Relaxed structures: Fd-3m Fe3O4(111) on I4/mmm In(101)

1 cell of Fe3O4(111) on 3 of In(101), with [1-10] along [1-3-1]; the film is strained by −2.1% and −2.8% in the plane and +2.7% along its normal. The learned potential PET-MAD placed the film on the substrate, for up to three pairs of terminations. DFT then relaxed up to 6 Å on each side of the interface, with the rest of the substrate held and the rest of the film rigid, and the same atoms of each slab alone.

The interface (18 Fe, 15 In and 24 O atoms), relaxed in r2SCAN+rVV10:
57
Lattice="4.9605 2.8819 0 -4.9605 2.8819 0 0 0 40.32" pbc="T T F"
In -1.653 1.05 6.793
In 1.653 1.05 6.793
In 0 3.932 6.793
In 0 0.064 9.501
In -1.653 2.946 9.501
In 1.654 2.946 9.501
In -3.307 1.969 12.132
In 0 1.969 12.132
In 3.307 1.969 12.132
In -3.333 3.682 14.904
In -0.028 3.71 14.855
In 3.299 3.69 14.985
In 1.627 2.577 17.623
In -1.591 2.447 17.726
In -0.092 5.296 17.727
Fe -3.333 3.542 19.625
Fe 3.26 3.514 20.291
O 0.044 0.619 20.909
O 2.407 1.987 20.906
O -2.571 2.16 20.888
O -0.057 3.512 21.073
Fe 0.786 2.081 22.066
Fe -1.665 3.498 22.134
Fe 0.782 4.931 22.08
O -0.816 2.096 23.337
O -3.339 3.501 23.259
O 1.543 3.502 23.348
O -0.823 4.906 23.334
Fe 3.268 3.503 24.026
Fe -0.046 3.501 24.576
Fe -3.355 3.502 25.135
O 0.759 2.115 25.846
O -1.628 3.502 25.846
O 0.759 4.888 25.846
O 3.27 3.502 25.893
Fe -0.863 2.061 27.058
Fe 1.617 3.502 27.058
Fe -0.863 4.943 27.058
O -0.037 3.502 28.223
O -0.099 0.62 28.269
O -2.486 2.006 28.269
O 2.475 2.115 28.269
Fe -3.344 3.502 28.91
Fe 3.27 3.502 29.527
Fe -0.037 3.502 30.145
O -0.895 2.006 30.786
O -3.344 3.502 30.832
O 1.679 3.502 30.786
O -0.895 4.997 30.786
Fe -0.037 0.62 31.997
Fe -2.517 2.061 31.997
Fe 2.444 2.061 31.997
O 0.821 2.006 33.209
O -1.753 3.502 33.209
O 3.27 3.502 33.162
O 0.821 4.997 33.209
Fe -0.037 3.502 33.849

The strained slab of Fd-3m Fe3O4(111) alone (18 Fe and 24 O atoms), relaxed in r2SCAN+rVV10:
42
Lattice="4.9605 2.8819 0 -4.9605 2.8819 0 0 0 28" pbc="T T F"
Fe -3.327 3.517 7.098
Fe 3.276 3.514 7.603
O 0.047 0.625 8.101
O 2.433 1.999 8.081
O -2.533 2.144 8.078
O -0.009 3.508 8.346
Fe 0.796 2.089 9.357
Fe -1.634 3.512 9.394
Fe 0.795 4.933 9.356
O -3.328 3.514 10.49
O -0.821 2.101 10.597
O 1.555 3.516 10.604
O -0.818 4.924 10.596
Fe 3.272 3.512 11.286
Fe -0.052 3.511 11.815
Fe -3.354 3.512 12.383
O 0.761 2.125 13.097
O -1.626 3.512 13.097
O 3.272 3.512 13.144
O 0.761 4.898 13.097
Fe -0.862 2.071 14.309
Fe 1.619 3.512 14.309
Fe -0.862 4.953 14.309
O -0.097 0.63 15.52
O -2.484 2.017 15.52
O 2.477 2.125 15.52
O -0.035 3.512 15.473
Fe -3.342 3.512 16.161
Fe 3.272 3.512 16.778
Fe -0.035 3.512 17.396
O -0.893 2.017 18.037
O 1.681 3.512 18.037
O -0.893 5.007 18.037
O -3.342 3.512 18.083
Fe -0.035 0.63 19.248
Fe -2.515 2.071 19.248
Fe 2.446 2.071 19.248
O 3.272 3.512 20.413
O 0.823 2.017 20.459
O -1.751 3.512 20.459
O 0.823 5.007 20.459
Fe -0.035 3.512 21.1

The interface (18 Fe, 15 In and 24 O atoms), relaxed in r2SCAN+rVV10:
57
Lattice="4.9605 2.8819 0 -4.9605 2.8819 0 0 0 40.32" pbc="T T F"
In -1.653 1.05 6.633
In 1.653 1.05 6.633
In 0 3.932 6.633
In 0 0.064 9.341
In -1.653 2.946 9.341
In 1.654 2.946 9.341
In -3.307 1.969 11.972
In 0 1.969 11.972
In 3.307 1.969 11.972
In -1.621 0.98 14.735
In -3.378 3.643 14.665
In -0.181 3.862 14.705
In 1.477 2.709 16.986
In -2.288 2.636 18.015
In 4.375 2.552 18.41
Fe 0.952 2.56 19.653
O 0.076 1.031 20.183
O 2.702 2.562 20.217
O 0.08 4.085 20.199
O -2.348 2.566 20.257
Fe -1.542 1.118 21.358
Fe -4.031 2.563 21.37
Fe -1.54 4.01 21.369
O 1.778 1.058 22.611
O -0.788 2.565 22.584
O 4.22 2.567 22.563
O 1.779 4.076 22.61
Fe 0.93 2.567 23.291
Fe -2.385 2.568 23.857
Fe 4.22 2.569 24.422
O -1.597 1.183 25.12
O -3.984 2.569 25.12
O -1.597 3.956 25.12
O 0.914 2.569 25.167
Fe 1.741 1.128 26.331
Fe -0.739 2.569 26.331
Fe 1.741 4.01 26.331
O 0.119 1.183 27.543
O -2.393 2.569 27.496
O 2.505 2.569 27.543
O 0.119 3.956 27.543
Fe 4.221 2.569 28.184
Fe 0.914 2.569 28.801
Fe -2.393 2.569 29.418
O 1.71 1.183 30.059
O -0.677 2.569 30.059
O 4.221 2.569 30.106
O 1.71 3.956 30.059
Fe 0.088 1.128 31.271
Fe 2.568 2.569 31.271
Fe 0.087 4.01 31.271
O 0.914 2.569 32.435
O -1.535 1.074 32.482
O -4.109 2.569 32.482
O -1.535 4.065 32.482
Fe -2.393 2.569 33.123
Fe 4.221 2.569 33.74

The strained slab of Fd-3m Fe3O4(111) alone (18 Fe and 24 O atoms), relaxed in r2SCAN+rVV10:
42
Lattice="4.9605 2.8819 0 -4.9605 2.8819 0 0 0 28" pbc="T T F"
Fe 0.709 2.572 7.168
O -0.138 1.076 7.66
O -2.586 2.572 7.746
O 2.427 2.572 7.662
O -0.138 4.067 7.66
Fe -1.758 1.115 8.664
Fe -4.261 2.571 8.667
Fe -1.758 4.028 8.665
O 4.023 2.572 9.905
O 1.587 1.058 10.011
O -1.012 2.572 10.011
O 1.587 4.086 10.011
Fe 0.727 2.572 10.643
Fe -2.578 2.572 11.205
Fe 4.026 2.572 11.762
O -1.787 1.185 12.48
O -4.173 2.572 12.48
O 0.725 2.572 12.526
O -1.787 3.958 12.48
Fe 1.551 1.131 13.691
Fe -0.929 2.572 13.691
Fe 1.551 4.013 13.691
O -0.071 1.185 14.903
O -2.582 2.572 14.856
O 2.316 2.572 14.903
O -0.071 3.958 14.903
Fe 4.032 2.572 15.543
Fe 0.725 2.572 16.161
Fe -2.582 2.572 16.778
O 1.52 1.185 17.419
O -0.866 2.572 17.419
O 1.52 3.958 17.419
O 4.032 2.572 17.466
Fe -0.102 1.131 18.631
Fe 2.378 2.572 18.631
Fe -0.102 4.013 18.631
O -1.724 1.077 19.842
O -4.298 2.572 19.842
O 0.725 2.572 19.795
O -1.724 4.067 19.842
Fe -2.582 2.572 20.483
Fe 4.032 2.572 21.1
